Relaxed structures from a DFT study of N on O's site in a stack of monoclinic HfO2(001) between Ti3AlC(001) electrodes

They can include metastable forms and reference structures, such as a clean host or a free molecule. Learned potentials proposed many of the starting structures, and made any amorphous part.

A periodic cell (Al24C16Hf60NO119Ti56, net moment 0.5 μB), relaxed in r2SCAN:
276
Lattice="11.465 0 0 0.1213 11.555 0 -0.1703 -0.0264 27.0617" pbc="T T T"
Al 5.263 0.047 0.009
Ti 5.614 3.123 0.001
Ti 2.588 6.076 0.041
Al 8.37 8.846 0.02
Al 10.999 0.04 0.053
Al 8.283 3.106 0.228
Al 5.43 5.798 0.214
Al 2.529 8.817 0.174
Ti 1.069 1.589 1.829
Ti 6.864 10.229 1.83
Ti 3.902 1.581 1.857
Ti 1.103 4.431 1.88
Ti 9.715 7.321 1.936
C 2.454 0.127 1.96
C 8.199 0.115 2.024
Ti 6.748 1.533 2.015
C 11.102 3.003 2.049
Ti 3.917 4.412 2.034
Ti 1.063 7.284 2.047
Ti 6.896 7.373 1.988
C 5.423 8.773 1.994
C 11.161 8.778 2.016
Ti 4.032 10.247 2.009
Ti 9.71 10.203 1.981
Ti 9.664 1.547 2.053
C 5.369 3.006 2.094
Ti 9.731 4.49 2.133
C 2.53 5.887 2.108
C 8.273 5.893 2.084
Ti 3.997 7.311 2.131
Ti 1.123 10.24 2.071
Ti 6.82 4.46 2.235
Ti 8.113 0.033 4.101
Al 5.328 0.111 4.113
Al 11.067 0.133 4.085
Ti 2.523 0.224 4.066
Al 2.502 2.996 4.131
Ti 11.221 3.047 4.145
Ti 11.077 8.698 4.115
Al 2.566 8.769 4.109
Al 8.288 8.774 4.121
Ti 5.522 8.857 4.099
Ti 5.276 2.912 4.18
Al 8.246 2.982 4.162
Ti 2.451 5.779 4.182
Al 5.398 5.896 4.179
Al 11.135 5.886 4.176
Ti 8.33 5.984 4.215
Ti 1.128 10.226 6.039
Ti 9.665 1.53 6.135
C 2.467 0.112 6.162
C 8.203 0.103 6.184
C 11.095 2.995 6.244
Ti 6.834 4.43 6.199
Ti 3.98 7.337 6.162
C 5.429 8.777 6.178
C 11.152 8.773 6.223
Ti 9.705 10.183 6.164
Ti 4.056 10.272 6.202
Ti 6.727 1.477 6.286
Ti 1.095 1.596 6.275
C 5.383 2.985 6.281
Ti 3.917 4.41 6.282
Ti 9.729 4.483 6.269
C 2.533 5.892 6.288
Ti 1.06 7.288 6.288
Ti 6.891 7.369 6.302
Ti 3.914 1.547 6.387
C 8.26 5.893 6.381
Ti 9.697 7.348 6.422
Ti 6.875 10.212 6.362
Ti 1.096 4.43 6.457
Al 2.555 8.883 8.027
Al 11.035 0.033 8.064
Al 8.271 2.913 8.06
Al 5.396 5.862 8.126
Ti 2.264 -0.007 8.27
Al 5.298 0.064 8.349
Ti 8.286 0.164 8.291
Al 2.576 3.057 8.3
Al 11.092 5.862 8.27
Ti 5.368 8.616 8.26
Ti 11.094 2.746 8.379
Ti 5.334 3.189 8.362
Ti 2.643 6.16 8.432
Al 8.391 8.946 8.396
Ti 11.306 8.962 8.351
Ti 8.268 5.497 8.544
O 3.56 3.208 9.912
O 2.455 0.717 10.017
O 10.34 5.839 9.966
O 8.045 0.938 10.141
O 5.739 8.277 10.125
O 0.231 2.357 10.325
O 11.267 8.594 10.273
O 5.264 11.469 10.289
O 2.559 6.721 10.447
O 7.598 4.843 10.514
Hf 6.414 6.445 10.89
Hf 1.808 8.53 10.887
Hf 4.041 1.55 11.019
Hf 10.959 4.112 10.972
Hf 7.769 2.851 11.1
Hf 8.823 10.944 11.112
Hf 3.207 4.942 11.223
Hf 0.848 0.631 11.264
O 5.822 2.509 11.44
Hf 10.152 7.344 11.379
Hf 5.431 9.769 11.39
O 8.131 7.279 11.603
O 10.398 0.099 11.728
O 1.241 4.67 11.706
O 3.488 9.395 11.671
O 9.621 3.093 12.15
O 5.103 5.37 12.071
O 7.349 10.045 12.241
O 2.74 0.762 12.438
O 0.576 7.601 12.404
O 3.553 3.163 12.544
O 1.243 10.175 12.465
O 8.107 0.906 12.644
O 10.416 5.579 12.585
O 5.846 7.85 12.633
O 9.717 8.75 12.907
O 0.482 1.668 13.039
O 7.386 3.835 13.027
O 2.882 6.055 13.121
O 5.1 10.834 13.164
Hf 5.421 3.545 13.444
Hf 9.964 1.233 13.528
Hf 7.72 8.186 13.505
Hf 3.078 10.451 13.536
Hf 0.881 5.832 13.572
Hf 9.082 4.536 13.892
Hf 4.545 6.849 13.93
Hf 0.014 9.17 13.912
Hf 6.898 11.502 13.947
Hf 2.246 2.222 13.987
O 5.812 1.728 14.241
O 8.216 6.371 14.23
O 1.32 4.005 14.332
O 3.579 8.623 14.287
O 10.588 11.011 14.334
O 10.014 2.869 14.844
O 5.415 5.131 14.805
O 0.931 7.47 14.93
O 7.804 9.8 14.871
O 3.109 0.5 14.971
O 8.476 0.798 15.192
O 3.898 3.089 15.176
O 10.84 5.405 15.172
O 6.273 7.739 15.186
O 1.656 10.035 15.164
O 8.035 4.219 15.673
O 10.37 8.834 15.669
O 1.151 1.901 15.769
O 3.579 6.576 15.816
O 5.915 11.21 15.8
Hf 4.793 1.416 16.142
Hf 0.25 3.742 16.142
Hf 9.488 10.66 16.132
Hf 7.196 6.067 16.156
Hf 2.568 8.333 16.16
Hf 8.541 2.444 16.527
Hf 3.997 4.724 16.546
Hf 1.642 0.1 16.588
Hf 10.83 7.045 16.585
Hf 6.322 9.349 16.565
O 6.532 2.156 16.901
O 1.993 4.463 16.907
O 4.302 9.127 16.898
N 8.884 6.65 17.015
O 11.223 11.32 16.957
O 10.422 2.711 17.466
O 5.887 5.028 17.517
O 8.216 9.66 17.527
O 3.543 0.401 17.552
O 1.339 7.322 17.565
O 8.831 0.562 17.781
O 4.266 2.853 17.776
O 11.217 5.162 17.82
O 6.55 7.537 17.819
O 2.054 9.797 17.833
O 8.17 3.505 18.349
O 1.271 1.122 18.404
O 3.637 5.688 18.441
O 10.532 8.17 18.373
O 5.947 10.357 18.421
Hf 10.719 0.844 18.742
Hf 6.168 3.163 18.731
Hf 8.525 7.739 18.729
Hf 1.629 5.459 18.768
Hf 3.959 10.078 18.781
Hf 3.016 1.822 19.18
Hf 9.881 4.213 19.156
Hf 5.362 6.477 19.189
Hf 0.791 8.764 19.206
Hf 7.698 11.078 19.173
O 6.646 1.349 19.538
O 2.02 3.586 19.515
O 4.34 8.236 19.545
O 11.378 10.607 19.631
O 9.129 6.062 19.776
O 10.769 2.523 20.037
O 3.901 0.145 20.151
O 6.291 4.779 20.178
O 1.681 7.085 20.157
O 8.589 9.432 20.181
O 4.697 2.748 20.35
O 9.265 0.422 20.365
O 7.023 7.343 20.418
O 0.159 5.032 20.464
O 2.47 9.65 20.546
O 8.783 3.849 20.953
O 11.159 8.421 21.027
O 6.634 10.805 21.008
O 1.962 1.483 21.079
O 4.367 6.176 21.07
Hf 5.539 1.014 21.326
Hf 1.011 3.311 21.336
Hf 7.929 5.662 21.446
Hf 3.405 7.944 21.433
Hf 10.29 10.286 21.387
Hf 9.242 2.052 21.707
Hf 4.864 4.33 21.795
Hf 0.233 6.642 21.822
Hf 7.12 8.996 21.805
Hf 2.47 11.23 21.914
O 2.814 3.947 22.122
O 7.286 1.638 22.23
O 5.099 8.742 22.207
O 0.518 10.901 22.388
O 11.129 2.293 22.517
O 9.738 5.934 22.566
O 2.101 6.862 22.683
O 4.242 0.036 22.783
O 9.072 9.217 22.778
O 9.559 0.225 22.938
O 5.036 2.455 22.894
O 6.685 4.633 22.862
O 7.428 7.2 22.97
O 0.556 4.721 23.137
O 2.849 9.338 23.297
O 8.864 3.14 23.584
O 11.321 7.76 23.627
O 4.434 5.325 23.673
O 6.79 10.083 23.671
O 1.943 0.717 23.882
Hf 2.492 4.879 23.926
Hf -0.065 0.838 23.954
Hf 9.303 7.397 24.049
Hf 6.973 2.55 24.07
Hf 4.812 9.796 24.087
Hf 3.778 1.587 24.319
Hf 10.331 4.272 24.27
Hf 6.131 6.194 24.429
Hf 8.649 10.678 24.372
Hf 1.617 8.142 24.488
O 5.328 7.999 24.882
O 7.623 0.82 24.967
O 2.661 3.211 25.031
O 8.145 6.026 25.047
O 11.151 2.588 25.064
O 2.242 6.396 25.185
O 5.358 2.38 25.309
O 10.574 11.245 25.316
O 9.058 8.869 25.433
O 4.308 11.453 25.409
Al 2.404 3.037 26.948
Al 10.878 5.816 26.946
Ti 5.161 8.494 26.916
Ti 2.519 11.441 26.929
Ti 7.907 0.381 26.986
Ti 10.868 3.017 26.963
Ti 7.976 5.698 26.99
Ti 11.013 8.726 26.978

A periodic cell (Al24C16Hf60NO119Ti56), relaxed in HSE06:
276
Lattice="11.465 0 0 0.1213 11.555 0 -0.1703 -0.0264 27.0617" pbc="T T T"
Al 5.236 0.045 0.038
Ti 5.586 3.122 0.023
Ti 11.212 8.723 0.005
Al 8.37 8.856 0.04
Al 10.974 0.018 0.057
Ti 2.56 6.073 0.066
Al 5.42 5.797 0.233
Al 2.498 8.809 0.207
Al 8.261 3.121 0.255
Ti 1.039 1.585 1.828
Ti 6.842 10.234 1.84
Ti 3.882 1.582 1.858
Ti 1.087 4.424 1.891
C 2.432 0.135 1.989
C 8.176 0.108 2.032
Ti 6.741 1.546 2.021
Ti 3.892 4.41 2.027
Ti 9.695 7.321 1.965
Ti 6.866 7.374 1.983
C 5.4 8.784 2.019
Ti 9.694 10.213 1.996
Ti 4.009 10.251 2.026
Ti 9.645 1.539 2.068
C 5.348 3.01 2.104
C 11.079 3.001 2.069
Ti 9.712 4.489 2.14
C 2.51 5.886 2.118
C 8.252 5.895 2.096
Ti 1.048 7.285 2.075
Ti 3.982 7.306 2.132
C 11.137 8.78 2.058
Ti 1.112 10.238 2.096
Ti 6.796 4.468 2.242
Ti 8.095 0.034 4.095
Al 5.311 0.118 4.111
Al 11.051 0.135 4.09
Ti 2.508 0.232 4.073
Al 2.482 2.995 4.131
Ti 11.044 8.704 4.127
Al 2.546 8.764 4.113
Al 8.264 8.777 4.119
Ti 5.51 8.869 4.1
Ti 5.246 2.914 4.176
Al 8.226 2.981 4.158
Ti 11.213 3.042 4.152
Ti 2.427 5.758 4.175
Al 5.371 5.902 4.174
Al 11.116 5.887 4.176
Ti 8.318 5.994 4.214
Ti 1.109 10.226 6.032
Ti 9.654 1.524 6.125
C 2.445 0.119 6.157
C 8.185 0.105 6.167
C 11.071 3.006 6.236
Ti 6.809 4.434 6.172
Ti 3.956 7.343 6.151
C 5.404 8.783 6.16
C 11.131 8.767 6.217
Ti 9.681 10.181 6.157
Ti 4.039 10.279 6.188
Ti 6.71 1.479 6.267
Ti 1.065 1.6 6.286
C 5.366 2.983 6.266
Ti 3.896 4.409 6.277
Ti 9.702 4.487 6.258
C 2.515 5.884 6.255
Ti 1.049 7.286 6.283
Ti 6.871 7.383 6.282
Ti 6.848 10.223 6.342
Ti 3.899 1.549 6.385
C 8.23 5.9 6.36
Ti 9.677 7.342 6.43
Ti 1.073 4.433 6.466
Al 11.024 0.016 8.05
Al 8.242 2.902 8.015
Al 2.534 8.886 7.997
Al 5.381 5.875 8.091
Ti 5.346 8.626 8.229
Al 5.288 0.065 8.327
Ti 8.276 0.163 8.258
Ti 11.082 2.713 8.347
Al 2.554 3.039 8.273
Ti 5.271 3.227 8.338
Al 11.072 5.866 8.259
Ti 11.294 8.951 8.333
Ti 2.375 11.546 8.257
Ti 2.629 6.192 8.362
Al 8.372 8.959 8.365
Ti 8.229 5.465 8.503
O 3.575 3.223 9.889
O 2.459 0.733 9.99
O 10.395 5.836 9.98
O 8.073 0.997 10.102
O 5.699 8.264 10.092
O 0.227 2.35 10.297
O 11.275 8.575 10.251
O 5.268 11.471 10.282
O 2.545 6.686 10.391
O 7.601 4.85 10.492
Hf 6.431 6.459 10.861
Hf 1.818 8.513 10.862
Hf 4.052 1.553 10.995
Hf 10.981 4.102 10.962
Hf 7.772 2.888 11.085
Hf 8.81 10.998 11.086
Hf 0.852 0.622 11.237
Hf 3.234 4.95 11.219
O 5.832 2.509 11.447
Hf 10.174 7.333 11.375
Hf 5.444 9.761 11.37
O 8.147 7.28 11.588
O 10.403 0.089 11.723
O 1.268 4.654 11.701
O 3.5 9.376 11.661
O 9.628 3.101 12.138
O 5.123 5.379 12.059
O 7.369 10.048 12.223
O 2.75 0.763 12.414
O 0.595 7.595 12.39
O 3.571 3.164 12.533
O 1.261 10.165 12.46
O 8.122 0.9 12.634
O 10.444 5.567 12.585
O 5.87 7.852 12.616
O 9.738 8.706 12.929
O 0.493 1.663 13.016
O 7.401 3.841 13.015
O 2.904 6.062 13.091
O 5.114 10.831 13.139
Hf 5.44 3.538 13.436
Hf 9.981 1.227 13.519
Hf 7.742 8.182 13.495
Hf 3.094 10.448 13.518
Hf 0.904 5.827 13.56
Hf 9.099 4.535 13.892
Hf 4.566 6.852 13.924
Hf 0.031 9.167 13.91
Hf 6.909 11.498 13.942
Hf 2.256 2.22 13.973
O 5.831 1.726 14.244
O 8.229 6.366 14.231
O 1.342 4.006 14.335
O 3.6 8.625 14.288
O 10.599 11.004 14.332
O 10.022 2.865 14.838
O 5.419 5.129 14.797
O 0.942 7.468 14.92
O 7.813 9.797 14.865
O 3.115 0.501 14.956
O 8.493 0.792 15.188
O 3.915 3.08 15.172
O 10.861 5.398 15.171
O 6.291 7.731 15.181
O 1.679 10.028 15.16
O 8.047 4.211 15.666
O 10.394 8.835 15.674
O 1.16 1.896 15.751
O 3.581 6.567 15.793
O 5.917 11.199 15.782
Hf 4.806 1.41 16.136
Hf 0.265 3.735 16.139
Hf 9.503 10.653 16.129
Hf 7.214 6.059 16.154
Hf 2.582 8.326 16.151
Hf 8.55 2.437 16.529
Hf 4.007 4.722 16.543
Hf 1.651 0.098 16.583
Hf 10.839 7.04 16.587
Hf 6.331 9.343 16.566
O 6.544 2.145 16.911
O 2.007 4.452 16.915
O 4.314 9.111 16.909
N 8.896 6.643 17.024
O 11.234 11.322 16.958
O 3.548 0.403 17.547
O 10.429 2.712 17.466
O 5.895 5.026 17.516
O 8.221 9.66 17.527
O 1.344 7.324 17.562
O 8.848 0.557 17.783
O 4.284 2.85 17.778
O 11.236 5.155 17.824
O 6.568 7.533 17.822
O 2.07 9.794 17.833
O 8.183 3.503 18.348
O 1.282 1.13 18.393
O 3.649 5.702 18.425
O 10.543 8.165 18.373
O 5.956 10.367 18.408
Hf 10.733 0.846 18.742
Hf 6.182 3.162 18.734
Hf 8.539 7.736 18.733
Hf 1.645 5.461 18.765
Hf 3.972 10.078 18.779
Hf 3.024 1.828 19.181
Hf 9.89 4.214 19.164
Hf 5.373 6.48 19.196
Hf 0.798 8.767 19.208
Hf 7.704 11.081 19.177
O 2.04 3.595 19.53
O 6.662 1.352 19.555
O 4.361 8.243 19.563
O 11.383 10.606 19.634
O 9.142 6.061 19.791
O 10.775 2.522 20.047
O 3.901 0.152 20.153
O 6.295 4.782 20.184
O 1.684 7.088 20.159
O 8.59 9.437 20.19
O 9.276 0.42 20.372
O 4.714 2.744 20.361
O 7.037 7.34 20.427
O 0.173 5.029 20.471
O 2.485 9.647 20.551
O 8.793 3.849 20.959
O 11.165 8.42 21.025
O 6.631 10.8 21.001
O 1.958 1.485 21.068
O 4.367 6.171 21.063
Hf 5.551 1.014 21.337
Hf 1.025 3.313 21.343
Hf 3.41 7.939 21.436
Hf 10.294 10.283 21.389
Hf 7.94 5.66 21.458
Hf 9.237 2.047 21.717
Hf 4.873 4.332 21.809
Hf 0.236 6.638 21.826
Hf 7.121 9.003 21.822
Hf 2.479 11.24 21.91
O 2.828 3.941 22.146
O 5.102 8.732 22.234
O 7.288 1.637 22.257
O 0.522 10.913 22.38
O 11.117 2.337 22.551
O 9.749 5.93 22.606
O 2.102 6.86 22.689
O 4.245 0.037 22.787
O 9.075 9.228 22.794
O 9.569 0.229 22.948
O 5.047 2.455 22.918
O 6.689 4.649 22.869
O 7.446 7.206 22.975
O 0.579 4.73 23.148
O 2.852 9.329 23.313
O 8.861 3.132 23.596
O 11.327 7.773 23.615
O 4.448 5.349 23.674
O 6.792 10.094 23.673
O 1.951 0.735 23.845
Hf -0.057 0.821 23.946
Hf 2.511 4.89 23.941
Hf 6.973 2.549 24.108
Hf 9.311 7.426 24.059
Hf 4.809 9.792 24.095
Hf 3.778 1.586 24.338
Hf 10.368 4.195 24.266
Hf 6.145 6.217 24.447
Hf 8.654 10.689 24.409
Hf 1.605 8.133 24.498
O 5.356 8.029 24.936
O 7.628 0.818 25.004
O 2.665 3.215 25.037
O 11.161 2.553 25.1
O 8.14 6.08 25.083
O 2.278 6.411 25.209
O 5.356 2.373 25.337
O 10.62 11.212 25.305
O 8.997 8.87 25.431
O 4.302 11.442 25.413
Ti 7.879 0.417 27.036
Al 2.383 3.036 26.963
Ti 10.841 3.019 26.99
Ti 7.963 5.707 27.014
Al 10.871 5.823 26.964
Ti 5.144 8.474 26.978
Ti 2.507 11.426 26.975
